Relaxed surfaces of BiNbO4 (Cmc21)

Miller indices refer to the conventional cell with roughly a = 3.9 Å, b = 15.0 Å, c = 5.6 Å. A slab's termination, or an adsorbate's site, needn't be the most stable one. Unless it was free, the lattice is the bulk crystal's, which may come from another functional.

A (010) slab (4 Bi, 4 Nb and 16 O atoms), relaxed in r2SCAN:
24
Lattice="3.9149 0 0 0 5.6454 0 0 0 28.3487" pbc="T T F"
O 3.911 1.401 7.514
O 3.833 4.227 7.971
Bi 1.435 0.13 8.332
Nb 3.718 2.694 8.968
O 1.87 2.415 9.091
O 0.094 0.635 10.027
O 0.026 3.521 10.737
Nb 3.808 5.222 11.648
O 1.969 5.344 11.743
O 0.013 1.025 13.08
Bi 1.802 2.415 13.235
O 0.06 4.006 13.341
O 1.883 1.184 14.998
Bi 0.141 5.238 15.105
O 1.93 3.847 15.26
O 3.889 2.521 16.597
Nb 2.05 2.399 16.692
O 1.917 0.698 17.602
O 1.85 3.458 18.312
O 0.073 5.238 19.248
Nb 2.14 5.516 19.372
Bi 0.509 2.952 20.008
O 2.026 1.404 20.368
O 1.947 4.223 20.825

A (110) slab (6 Bi, 6 Nb and 24 O atoms), relaxed in r2SCAN with the first 12 atoms held:
36
Lattice="5.6454 0 0 0 7.8008 0 0 0 25.4416" pbc="T T F"
O 5.198 1.364 11.18
Bi 2.842 2.811 11.555
O 1.282 4.397 11.966
O 3.935 4.74 12.055
Nb 2.589 6.107 12.409
O 0.792 7.023 12.647
O 3.615 7.596 12.795
Nb 5.412 0.711 13.033
O 1.113 2.078 13.387
O 4.105 2.421 13.476
Bi 0.02 4.007 13.887
O 2.375 5.454 14.262
O 5.091 2.519 7.468
Bi 2.746 3.788 7.872
O 3.79 5.709 7.971
O 1.282 5.403 8.225
O 1.01 0.355 8.447
Nb 2.543 6.956 8.705
O 3.746 0.592 8.874
Nb 5.398 1.669 8.99
O 1.167 3.082 9.553
O 3.989 3.415 9.631
Bi 0.027 4.918 10.034
O 2.366 6.483 10.462
O 5.188 0.335 14.98
Bi 2.85 1.901 15.407
O 1.166 3.403 15.811
O 3.989 3.736 15.889
Nb 2.575 5.149 16.452
O 0.923 6.226 16.567
Nb 5.366 7.663 16.737
O 3.833 6.464 16.995
O 4.104 1.416 17.216
O 0.967 1.11 17.471
Bi 5.569 3.03 17.57
O 2.268 4.3 17.974

A (100) slab (12 Bi, 12 Nb and 48 O atoms), relaxed in r2SCAN with the first 24 atoms held:
72
Lattice="5.6454 0 0 0 15.1023 0 0 0 24.5672" pbc="T T F"
O 5.198 1.409 11.305
Bi 2.842 2.904 11.305
O 1.282 4.542 11.305
O 3.935 4.897 11.305
Nb 2.589 6.309 11.305
O 0.792 7.255 11.305
O 3.615 7.847 11.305
Nb 5.412 8.793 11.305
O 1.113 10.206 11.305
O 4.105 10.56 11.305
Bi 0.02 12.198 11.305
O 2.375 13.693 11.305
O 3.615 0.296 13.262
Nb 5.412 1.242 13.262
O 1.113 2.654 13.262
O 4.105 3.009 13.262
Bi 0.02 4.647 13.262
O 2.375 6.142 13.262
O 5.198 8.96 13.262
Bi 2.842 10.455 13.262
O 1.282 12.094 13.262
O 3.935 12.448 13.262
Nb 2.589 13.86 13.262
O 0.792 14.806 13.262
O 4.185 7.495 6.96
O 1.363 7.607 6.96
O 1.476 4.801 7.322
O 4.053 4.784 7.279
O 1.231 10.318 7.279
O 4.299 10.301 7.322
Bi 3.078 2.899 7.437
Bi 0.256 12.204 7.437
O 4.985 1.649 7.471
Nb 2.66 6.299 7.462
Nb 5.483 8.804 7.462
O 2.162 13.453 7.471
Bi 0.056 4.625 9.146
Bi 2.878 10.477 9.146
Nb 5.395 1.255 9.247
O 1.137 2.714 9.233
O 3.96 12.388 9.233
Nb 2.573 13.848 9.247
O 3.625 0.252 9.284
O 2.543 6.385 9.279
O 5.366 8.717 9.279
O 0.803 14.85 9.284
O 4.021 3.069 9.364
O 1.198 12.033 9.364
O 1.198 4.482 15.203
O 4.021 10.621 15.203
O 5.366 1.166 15.289
O 3.96 4.837 15.335
Nb 2.573 6.297 15.32
O 0.803 7.299 15.283
O 3.625 7.803 15.283
Nb 5.395 8.806 15.32
O 1.137 10.266 15.335
O 2.543 13.936 15.289
Bi 2.878 2.926 15.421
Bi 0.056 12.177 15.421
Nb 5.483 1.253 17.105
Bi 0.256 4.653 17.13
O 2.162 5.902 17.097
O 4.985 9.2 17.097
Bi 3.078 10.45 17.13
Nb 2.66 13.85 17.105
O 4.299 2.75 17.245
O 1.476 12.353 17.245
O 1.231 2.767 17.288
O 4.053 12.335 17.288
O 1.363 0.056 17.608
O 4.185 15.046 17.608

A (021) slab (6 Bi, 6 Nb and 24 O atoms), relaxed in r2SCAN with the first 12 atoms held:
36
Lattice="3.9149 0 0 -1.9574 9.4282 0 0 0 27.67" pbc="T T F"
O 0 9.225 11.911
Bi 1.957 2.044 12.18
O 0 6.759 13.143
O 1.957 4.651 13.172
Nb 0 4.913 13.243
O 0 2.716 13.254
O 1.957 8.599 13.745
Nb 0 8.593 14.016
O 1.957 1.102 14.249
O 0 4.588 15.167
Bi 0 2.337 15.485
O 0 7.975 15.759
O 0 5.829 7.611
Bi 0 7.938 7.639
O 1.957 8.937 8.114
O 1.957 1.317 8.354
Nb 0 1.414 8.761
O 0 3.295 8.809
Nb 0 5.156 9.406
O 1.957 5.451 9.585
O 0 7.491 9.735
O 0 0.975 10.535
Bi 1.957 8.14 11.143
O 0 4.615 11.296
O 1.957 3.175 16.384
Bi 1.957 5.429 16.479
O 0 5.941 17.569
O 1.957 7.957 17.649
Nb 0 8.154 17.907
O 1.957 0.614 18.066
O 0 2.815 18.308
Nb 1.957 2.483 18.647
O 1.957 4.701 18.683
Bi 0 5.267 19.601
O 0 7.463 19.624
O 1.957 2.548 20.367
